Relaxed surfaces of Cu2ZnO4 (I41/amd)

Miller indices refer to the conventional cell with roughly a = 5.4 Å, c = 10.4 Å. A slab's termination, or an adsorbate's site, needn't be the most stable one. Unless it was free, the lattice is the bulk crystal's, which may come from another functional.

A (105) slab (24 Cu, 48 O and 12 Zn atoms), relaxed in r2SCAN+U with the first 33 atoms held:
84
Lattice="5.4107 0 0 -2.7053 14.4933 0 0 0 26.005" pbc="T T F"
O 0.116 2.144 10.914
O 2.59 2.144 10.914
O -1.353 9.283 10.956
O 1.353 9.288 10.969
Zn 4.058 5.139 11.164
Cu 1.353 0.884 11.406
Cu 0 8.131 11.406
Cu 2.705 8.131 11.406
Zn 1.353 11.123 11.649
O 4.058 6.974 11.844
O 1.353 6.979 11.857
O -2.59 14.118 11.899
O -0.116 14.118 11.899
Cu -1.353 12.853 12.378
O 1.353 4.238 12.912
O 4.058 4.233 12.899
O -0.116 11.588 12.857
O 2.821 11.588 12.857
Zn 4.058 0.089 13.106
Cu 0 3.081 13.349
Cu 2.705 3.081 13.349
Cu -1.353 10.328 13.349
Zn 1.353 6.073 13.592
O 1.353 1.929 13.8
O 4.058 1.924 13.787
O -0.116 9.068 13.842
O 2.821 9.068 13.842
Cu -1.353 7.803 14.321
O -0.116 6.538 14.8
O 2.821 6.538 14.8
O 1.353 13.677 14.841
O -1.353 13.682 14.855
Zn 1.353 9.533 15.049
O 4.058 4.852 6.933
O 1.353 4.864 7.116
Cu 0.008 3.734 7.494
Cu 2.697 3.734 7.494
O 4.058 2.606 7.942
O 0.106 9.635 7.913
O 2.6 9.635 7.913
Zn 4.058 6.344 8.019
O 1.353 2.687 8.068
Cu 1.353 8.368 8.332
Cu 1.353 10.864 8.512
O 0.111 7.162 8.921
O 2.594 7.162 8.921
O -1.353 14.338 9.046
Zn -1.353 10.017 9.14
O 1.353 14.376 9.074
Cu 1.353 5.914 9.452
Cu -0.016 13.227 9.452
Cu 2.722 13.227 9.452
Zn 4.058 1.716 9.641
O -1.353 11.973 9.676
O 1.353 12.07 9.927
O 0.103 4.687 9.965
O 2.602 4.687 9.965
Cu 1.353 3.387 10.387
Cu 4.058 5.277 15.271
Cu 0 12.523 15.282
Cu 2.705 12.523 15.282
Zn 1.353 1.024 15.573
O -0.118 4.01 15.736
O 2.824 4.01 15.736
O -1.353 11.377 15.739
O 1.353 11.367 15.712
Cu 4.058 2.749 16.25
Zn 1.353 4.778 16.651
O -0.114 1.542 16.767
O 2.819 1.542 16.767
O -1.353 8.569 16.756
O 1.353 8.604 16.78
Cu 0.002 7.445 17.228
Cu 2.703 7.445 17.228
Cu 4.058 0.303 17.307
Zn -1.353 10.311 17.463
O 4.058 6.323 17.625
O 1.353 6.297 17.714
O 0.134 13.535 17.809
O 2.572 13.535 17.809
Cu 1.353 12.213 18.168
O -0.038 11.169 18.649
O 2.744 11.169 18.649
Zn -1.353 12.62 18.577

A (001) slab (16 Cu, 32 O and 8 Zn atoms), relaxed in r2SCAN+U with the first 26 atoms held:
56
Lattice="7.6519 0 0 0 7.6519 0 0 0 24.5484" pbc="T T F"
Cu 0 0 10.973
O 1.831 0.082 10.966
O 0.082 1.831 10.966
Cu 1.913 1.913 10.973
O 3.744 1.995 10.98
O 1.995 3.744 10.98
Cu 3.826 3.826 10.973
O 5.657 3.908 10.966
O 3.908 5.657 10.966
Cu 5.739 5.739 10.973
O 7.57 5.821 10.98
O 5.821 7.57 10.98
Zn 4.782 0.956 12.274
Zn 0.956 4.782 12.274
Cu 1.913 0 13.575
O 0.082 0.082 13.582
O 1.831 1.831 13.582
Cu 0 1.913 13.575
O 5.821 1.995 13.568
O 7.57 3.744 13.568
Cu 5.739 3.826 13.575
O 3.908 3.908 13.582
Cu 3.826 5.739 13.575
O 5.657 5.657 13.582
O 1.995 5.821 13.568
O 3.744 7.57 13.568
O 3.558 3.558 7.867
O 6.007 6.007 7.867
Zn 4.782 4.782 8.051
Cu 5.809 0.087 8.339
Cu 3.756 1.825 8.339
Cu 1.825 3.756 8.339
Cu 0.087 5.809 8.339
O 3.963 0.022 8.407
O 1.94 1.94 8.414
O 5.602 1.891 8.407
O 0.022 3.963 8.407
O 1.891 5.602 8.407
O 7.625 7.625 8.414
Zn 6.748 2.817 9.652
Zn 2.817 6.748 9.652
Zn 2.922 2.922 14.896
Zn 6.643 6.643 14.896
O 5.717 0.137 16.141
O 3.848 1.776 16.141
O 1.776 3.848 16.141
O 5.765 3.799 16.134
O 0.137 5.717 16.141
O 3.799 5.765 16.134
Cu 5.651 1.983 16.21
Cu 7.582 3.913 16.21
Cu 1.983 5.651 16.21
Cu 3.913 7.582 16.21
Zn 0.956 0.956 16.497
O 7.383 2.181 16.681
O 2.181 7.383 16.681

A (103) slab (32 Cu, 64 O and 16 Zn atoms), relaxed in r2SCAN+U:
112
Lattice="10.0136 0 0 2.9236 10.4189 0 0 0 25.8224" pbc="T T F"
O 4.039 9.591 7.587
O 3.015 7.207 7.667
O 7.092 2.371 7.846
O 9.146 10.202 7.811
O 1.864 2.051 7.859
O 7.675 5.081 7.862
O 8.401 7.651 7.861
O 2.966 4.209 8.002
Cu 3.517 2.496 8.377
Cu 1.271 3.671 8.449
Cu 6.988 6.647 8.45
Cu 2.67 8.794 8.374
Cu 7.725 9.274 8.41
Cu 5.729 1.335 8.51
Zn 8.645 1.61 8.505
Cu 6.404 3.998 8.482
Zn 10.017 6.958 8.517
O 4.051 0.584 8.836
Zn 3.689 5.89 8.793
Zn 1.827 0.294 8.851
O 5.632 5.559 9.021
O 10.605 5.253 9.127
O 6.365 8.255 9.116
O 9.821 2.931 9.214
O 12.121 10.395 9.205
O 5.089 2.918 9.251
O 11.289 8.078 9.35
Cu 9.152 4.453 9.944
Cu 10.635 9.635 10.019
O 1.82 0.741 10.748
O 6.957 0.781 10.707
O 7.735 3.596 10.733
O 8.454 5.985 10.698
O 9.167 8.795 10.739
O 2.616 3.362 10.798
O 3.319 5.981 10.764
O 4.043 8.604 10.807
Zn 5.948 8.193 11.011
Zn 4.483 2.999 11.19
Cu 1.221 2.347 11.434
Cu 1.952 4.963 11.423
Cu 7.004 5.116 11.431
Cu 2.677 7.566 11.438
Cu 3.382 10.172 11.467
Cu 8.452 10.301 11.459
Zn 7.995 1.996 11.85
Zn 9.489 7.201 11.833
O 9.838 1.362 12.092
O 10.602 3.938 12.094
O 11.321 6.541 12.095
O 6.22 6.61 12.142
O 12.032 9.145 12.121
O 7.012 9.404 12.145
O 4.738 1.362 12.195
O 5.593 4.224 12.184
Cu 3.313 0.443 12.921
Cu 4.801 5.709 12.901
O 2.521 1.928 13.639
O 3.376 4.791 13.628
O 7.526 2.215 13.729
O 8.29 4.791 13.731
O 4.025 7.167 13.677
O 9.02 7.427 13.701
O 4.817 9.961 13.681
O 9.73 10.031 13.727
Zn 10.132 4.156 13.973
Zn 11.562 9.37 13.989
Cu 1.11 1.037 14.391
Cu 6.162 1.189 14.4
Cu 6.893 3.806 14.389
Cu 2.586 6.271 14.364
Cu 7.656 6.4 14.355
Cu 8.361 9.006 14.384
Zn 3.631 3.154 14.633
Zn 5.089 8.379 14.811
O 5.498 2.791 15.024
O 6.994 7.968 15.016
O 4.795 0.172 15.059
O 9.674 0.168 15.125
O 10.393 2.556 15.09
O 6.294 5.411 15.074
O 11.17 5.372 15.115
O 11.884 7.776 15.083
Cu 10.416 6.937 15.803
Cu 8.975 1.699 15.878
O 9.762 8.493 16.472
O 3.025 3.235 16.571
O 8.307 3.221 16.608
O 8.93 6.176 16.617
O 7.523 0.9 16.696
O 4.673 8.317 16.706
O 2.482 0.594 16.802
Zn 4.425 0.263 17.03
O 4.063 5.569 16.986
Zn 6.287 5.859 16.972
Cu 1.71 2.155 17.34
Zn 9.482 4.543 17.318
Cu 2.385 4.817 17.313
Zn 11.034 9.614 17.306
Cu 6.843 2.482 17.374
Cu 4.597 3.657 17.446
Cu 3.312 7.297 17.413
Cu 8.368 7.778 17.448
Cu 4.049 9.925 17.373
O 5.148 1.944 17.82
O 0.439 1.072 17.96
O 11.036 3.781 17.977
O 6.25 4.102 17.964
O 1.892 6.369 18.012
O 2.637 8.921 17.962
O 6.998 6.98 18.235
O 8.023 9.365 18.155

A (001) slab (16 Cu, 32 O and 8 Zn atoms), relaxed in r2SCAN+U:
56
Lattice="5.4107 0 0 0 10.8214 0 0 0 24.5625" pbc="T T F"
Cu 0.013 0 7.046
Cu 2.693 0 7.046
O 4.058 1.25 6.98
O 4.058 9.572 6.98
O 1.353 1.19 7.187
O 1.353 9.632 7.187
Zn 4.058 2.258 8.525
Zn 4.058 8.563 8.525
Cu 1.353 4.068 9.624
O 0.12 5.411 9.605
O 2.585 5.411 9.605
Cu 1.353 6.753 9.624
Cu 1.353 1.347 9.677
O 0.116 2.71 9.665
O 2.589 2.71 9.665
O 0.116 8.111 9.665
O 2.589 8.111 9.665
Cu 1.353 9.475 9.677
O 0.095 0 9.764
O 2.611 0 9.764
Zn 4.058 5.411 10.906
Zn 4.058 0 11.078
O 1.353 1.512 12.27
O 4.058 1.512 12.292
Cu 0 2.747 12.281
Cu 2.705 2.747 12.281
O 1.353 3.982 12.304
O 4.058 3.982 12.259
O 1.353 6.839 12.304
O 4.058 6.839 12.259
Cu 0 8.074 12.281
Cu 2.705 8.074 12.281
O 1.353 9.31 12.27
O 4.058 9.31 12.292
Zn 1.353 0 13.484
Zn 1.353 5.411 13.657
O 2.8 0 14.799
O 5.316 0 14.799
Cu 4.058 1.347 14.886
O 2.821 2.71 14.898
O 5.295 2.71 14.898
Cu 4.058 4.068 14.939
Cu 4.058 6.753 14.939
O 2.821 8.111 14.898
O 5.295 8.111 14.898
Cu 4.058 9.475 14.886
O 2.826 5.411 14.957
O 5.29 5.411 14.957
Zn 1.353 2.258 16.038
Zn 1.353 8.563 16.038
O 4.058 1.19 17.376
O 4.058 9.632 17.376
Cu 2.718 0 17.516
Cu 5.398 0 17.516
O 1.353 1.25 17.583
O 1.353 9.572 17.583
